Relaxed crystal structures

HfTi3O8 (P-1), relaxed in r2SCAN:
{"group": "P-1", "cell": {"a": 4.891, "b": 5.16, "c": 9.853, "alpha": 91.16, "beta": 90.99, "gamma": 99.23}, "sites": [["Hf", "2i", 0.2148, 0.2923, 0.228], ["Ti", "2i", 0.2172, 0.2761, 0.7245], ["Ti", "2i", 0.2349, 0.7904, 0.5234], ["Ti", "2i", 0.2372, 0.7901, 0.0265], ["O", "2i", 0.0377, 0.0412, 0.3764], ["O", "2i", 0.0461, 0.0427, 0.8702], ["O", "2i", 0.0598, 0.5562, 0.3781], ["O", "2i", 0.0687, 0.5327, 0.881], ["O", "2i", 0.4231, 0.6312, 0.6524], ["O", "2i", 0.4411, 0.1368, 0.5934], ["O", "2i", 0.4409, 0.6567, 0.1605], ["O", "2i", 0.4441, 0.1448, 0.0863]]}

HfTeO5 (Cc), relaxed in r2SCAN:
{"group": "Cc", "cell": {"a": 13.272, "b": 4.768, "c": 5.488, "beta": 105.67}, "sites": [["Hf", "4a", 0.14, 0.253, 0.285], ["Te", "4a", 0.8683, 0.2553, 0.2412], ["O", "4a", 0.0001, 0.0958, 0.2977], ["O", "4a", 0.1225, 0.6016, 0.4493], ["O", "4a", 0.9139, 0.558, 0.0598], ["O", "4a", 0.3149, 0.4368, 0.4048], ["O", "4a", 0.7311, 0.4114, 0.1481]]}
